Relaxed structures: R-3c NdAlO3(01-12) on Fd-3m Si(100)

1 cell of NdAlO3(01-12) on 2 of Si(100), with [2-1-10] along [001]; the film is strained by +2.9% and +2.2% in the plane and −1.9% along its normal. The learned potential PET-MAD placed the film on the substrate, for up to three pairs of terminations. DFT then relaxed up to 6 Å on each side of the interface, with the rest of the substrate held and the rest of the film rigid, and the same atoms of each slab alone.

The interface (10 Al, 4 H, 10 Nd, 30 O and 34 Si atoms), relaxed in r2SCAN+rVV10:
88
Lattice="3.8403 3.8403 0 -3.8403 3.8403 0 0 0 56" pbc="T T F"
H -1.918 5.5 6.507
H 1.923 5.5 6.507
H -1.926 3.691 7.657
H 1.915 3.691 7.657
Si -1.921 2.223 7.88
Si 1.92 2.223 7.88
Si -0.001 1.895 9.171
Si -0.001 5.736 9.171
Si 0 3.818 10.528
Si 0 7.658 10.528
Si -1.921 3.842 11.884
Si 1.92 3.842 11.884
Si -1.92 1.92 13.239
Si 1.92 1.92 13.239
Si 0 1.92 14.596
Si 0 5.76 14.596
Si 0 0 15.954
Si 0 3.84 15.954
Si -1.92 3.84 17.312
Si 1.92 3.84 17.312
Si -1.92 1.92 18.67
Si 1.92 1.92 18.67
Si 0 1.92 20.027
Si 0 5.76 20.027
Si 0 0 21.385
Si 0 3.84 21.385
Si -1.92 3.84 22.743
Si 1.92 3.84 22.743
Si -1.92 1.92 24.101
Si 1.92 1.92 24.101
Si 0.005 1.925 25.412
Si -0.003 5.76 25.514
Si 0.014 0.077 26.817
Si 0.019 3.769 26.833
Si -1.914 3.737 28.191
Si 1.945 3.851 28.209
Si -1.264 5.69 29.41
Si 1.341 5.725 29.614
O 1.802 1.952 30.869
Nd -0.039 0.348 31.213
O 1.943 4.129 32.609
Al 1.886 2.208 32.74
O -0.055 6.098 32.715
O -0.102 2.145 32.839
Al -2.034 2.144 32.859
O -2.076 4.07 32.946
Nd -0.065 4.053 34.493
O 1.912 2.424 34.59
O 1.704 5.763 34.645
Nd -0.094 0.228 34.658
O -1.856 4.103 36.178
O -0.094 2.029 36.33
Al 1.819 2.176 36.444
Al -2.013 2.181 36.46
O -0.103 6.17 36.587
O 1.685 4.096 36.691
Nd -0.091 0.275 38.278
O 1.69 1.929 38.288
O -1.905 2.47 38.276
Nd -0.122 4.123 38.285
O 1.944 4.143 39.875
O -0.112 5.91 39.977
Al -2.042 2.214 40.12
Al 1.799 2.215 40.12
O -0.132 2.359 40.262
O -2.185 4.126 40.366
Nd -0.152 0.312 41.96
O 1.906 2.499 41.952
Nd -0.12 4.145 41.953
O 1.66 5.798 41.963
O -1.926 4.172 43.551
O -0.142 2.099 43.652
Al -2.071 2.244 43.795
Al 1.769 2.244 43.795
O -0.146 6.186 43.933
O 1.655 4.149 44.045
Nd -0.168 0.337 45.638
O -1.921 2.471 45.594
O 1.652 2.035 45.734
Nd -0.141 4.208 45.787
Al -2.048 2.291 47.353
O 1.821 4.234 47.387
O -0.096 6.116 47.433
Al 1.67 2.142 47.671
O -0.23 2.167 47.681
O -2.191 4.085 47.747
Nd 3.467 3.966 49.172
O 1.971 2.497 49.431

The strained slab of R-3c NdAlO3(01-12) alone (10 Al, 10 Nd and 30 O atoms), relaxed in r2SCAN+rVV10:
50
Lattice="3.8403 3.8403 0 -3.8403 3.8403 0 0 0 32" pbc="T T F"
O 1.655 1.897 6.75
Nd 0.132 0.385 7.102
O 1.989 4.185 8.387
Al 1.948 2.263 8.484
O 0.034 6.097 8.491
Al -1.988 2.123 8.826
O -0.101 2.134 8.786
O -2.02 4.016 8.84
O 1.996 2.436 10.408
Nd -0.045 4.038 10.366
Nd -0.038 0.224 10.523
O 1.685 5.722 10.559
O -1.832 4.096 12.043
O -0.057 2.03 12.178
Al -1.989 2.162 12.348
Al 1.862 2.175 12.303
O -0.07 6.156 12.467
O 1.718 4.082 12.571
Nd -0.058 0.261 14.158
O 1.722 1.915 14.168
O -1.872 2.456 14.157
Nd -0.09 4.109 14.165
O 1.976 4.129 15.756
O -0.08 5.896 15.857
Al -2.009 2.2 16
Al 1.831 2.201 16
O -0.1 2.345 16.142
O -2.152 4.112 16.246
Nd -0.119 0.298 17.841
O 1.939 2.485 17.832
Nd -0.087 4.131 17.834
O 1.693 5.784 17.843
O -1.893 4.158 19.431
O -0.109 2.086 19.533
Al -2.038 2.23 19.675
Al 1.802 2.23 19.675
O -0.113 6.173 19.813
O 1.687 4.135 19.925
Nd -0.135 0.324 21.518
O -1.888 2.457 21.474
O 1.685 2.021 21.614
Nd -0.108 4.194 21.667
Al -2.015 2.277 23.233
O 1.854 4.221 23.267
O -0.063 6.102 23.314
Al 1.703 2.128 23.552
O -0.198 2.154 23.562
O -2.158 4.071 23.628
Nd 3.5 3.952 25.052
O 2.004 2.484 25.311
